Relaxed structures: P-3m1 SnSe2(0001) on F-43m AlAs(111)A

4 cells of SnSe2(0001) on 4 of AlAs(111)A, with [2-1-10] along [10-1]; the film is strained by +4.5% and +4.5% in the plane and −4.7% along its normal. The learned potential PET-MAD placed the film on the substrate, for up to three pairs of terminations. DFT then relaxed up to 6 Å on each side of the interface, with the rest of the substrate held and the rest of the film rigid, and the same atoms of each slab alone.

The strained slab of P-3m1 SnSe2(0001) alone (32 Se and 16 Sn atoms), relaxed in r2SCAN+rVV10:
48
Lattice="8.0146 0 0 4.0073 6.9409 0 0 0 34.56" pbc="T T F"
Se 2 3.462 6.902
Se 6.006 3.463 6.902
Se 4.003 6.932 6.902
Se 8.011 6.933 6.902
Sn 4.006 2.301 8.409
Sn 8.013 2.301 8.409
Sn 6.007 5.772 8.41
Sn 10.015 5.772 8.408
Se 2 1.144 9.925
Se 6.007 1.144 9.925
Se 4.001 4.617 9.928
Se 8.009 4.615 9.927
Se 6 3.454 12.79
Se 10.008 3.454 12.79
Se 8.004 6.924 12.79
Se 12.011 6.924 12.79
Sn 3.996 2.297 14.307
Sn 8.003 2.297 14.307
Sn 6 5.768 14.307
Sn 10.007 5.768 14.307
Se 1.992 1.14 15.825
Se 5.999 1.14 15.825
Se 3.995 4.61 15.825
Se 8.002 4.61 15.825
Se 6 3.454 18.72
Se 10.008 3.454 18.72
Se 8.004 6.924 18.72
Se 12.011 6.924 18.72
Sn 3.996 2.297 20.237
Sn 8.003 2.297 20.237
Sn 6 5.768 20.237
Sn 10.007 5.768 20.237
Se 1.992 1.14 21.755
Se 5.999 1.14 21.755
Se 3.995 4.61 21.755
Se 8.002 4.61 21.755
Se 2.009 3.438 24.633
Se 6.016 3.438 24.633
Se 4.012 6.908 24.633
Se 8.02 6.908 24.633
Sn 4.01 2.285 26.151
Sn 8.018 2.285 26.151
Sn 6.014 5.755 26.151
Sn 10.021 5.755 26.151
Se 2.003 1.126 27.658
Se 6.011 1.126 27.658
Se 4.007 4.596 27.658
Se 8.014 4.596 27.658

The interface (28 Al, 28 As, 32 Se and 16 Sn atoms), relaxed in r2SCAN+rVV10:
104
Lattice="8.0146 0 0 4.0073 6.9409 0 0 0 57.6" pbc="T T F"
Al 8.012 4.636 6.606
As 4.006 2.316 7.37
As 8.014 2.434 7.603
As 6.105 5.73 7.606
As 9.919 5.732 7.604
Al 8.009 0.007 8.107
Al 4.006 0.179 8.492
Al 2.153 3.388 8.489
Al 5.858 3.384 8.489
As 0 0 10.684
As 4.008 0.005 10.917
As 2.009 3.467 10.915
As 6.006 3.466 10.915
Al 2.004 1.157 11.664
Al 6.011 1.157 11.664
Al 4.007 4.627 11.664
Al 8.015 4.627 11.664
As 2.004 1.157 14.118
As 6.011 1.157 14.118
As 4.007 4.627 14.118
As 8.015 4.627 14.118
Al 4.007 2.314 14.936
Al 8.015 2.314 14.936
Al 6.011 5.784 14.936
Al 10.018 5.784 14.936
As 4.007 2.314 17.39
As 8.015 2.314 17.39
As 6.011 5.784 17.39
As 10.018 5.784 17.39
Al 0 0 18.208
Al 4.007 0 18.208
Al 2.004 3.47 18.208
Al 6.011 3.47 18.208
As 0 0 20.662
As 4.007 0 20.662
As 2.004 3.47 20.662
As 6.011 3.47 20.662
Al 2.004 1.157 21.48
Al 6.011 1.157 21.48
Al 4.007 4.627 21.48
Al 8.015 4.627 21.48
As 6.014 1.146 23.929
As 1.998 1.153 23.925
As 3.999 4.635 23.929
As 8.032 4.637 23.943
Al 4.01 2.315 24.715
Al 8.005 2.309 24.773
Al 6.003 5.778 24.773
Al 10.027 5.789 24.839
As 8.03 2.176 27.223
As 3.978 2.296 27.186
As 5.898 5.866 27.224
As 10.282 5.937 27.278
Al 9.945 3.579 27.746
Al 8.07 6.823 27.746
Al 6.024 3.477 27.798
Se 0.001 0.002 30.189
Se 4.001 0.002 30.264
Se 6.007 3.468 30.279
Se 10.015 3.466 30.264
Sn 1.95 1.128 31.813
Sn 6.09 1.125 31.819
Sn 4.018 4.712 31.82
Sn 8.043 4.645 31.858
Se 4.04 2.332 33.228
Se 8.052 2.35 33.341
Se 6.06 5.801 33.341
Se 10.045 5.802 33.356
Se 4.003 0.001 36.179
Se 8.011 0.001 36.179
Se 6.007 3.471 36.179
Se 10.014 3.471 36.179
Sn 1.999 1.157 37.696
Sn 6.006 1.157 37.696
Sn 4.003 4.628 37.696
Sn 8.01 4.628 37.696
Se 4.002 2.315 39.214
Se 8.009 2.315 39.214
Se 6.006 5.785 39.214
Se 10.013 5.785 39.214
Se 4.003 0.001 42.109
Se 8.011 0.001 42.109
Se 6.007 3.471 42.109
Se 10.014 3.471 42.109
Sn 1.999 1.157 43.626
Sn 6.006 1.157 43.626
Sn 4.003 4.628 43.626
Sn 8.01 4.628 43.626
Se 4.002 2.315 45.144
Se 8.009 2.315 45.144
Se 6.006 5.785 45.144
Se 10.013 5.785 45.144
Se 0.012 0.017 48.022
Se 4.019 0.017 48.022
Se 2.015 3.487 48.022
Se 6.023 3.487 48.022
Sn 2.013 1.169 49.54
Sn 6.021 1.169 49.54
Sn 4.017 4.64 49.54
Sn 8.024 4.64 49.54
Se 4.014 2.328 51.048
Se 8.021 2.328 51.048
Se 6.017 5.799 51.048
Se 10.025 5.799 51.048
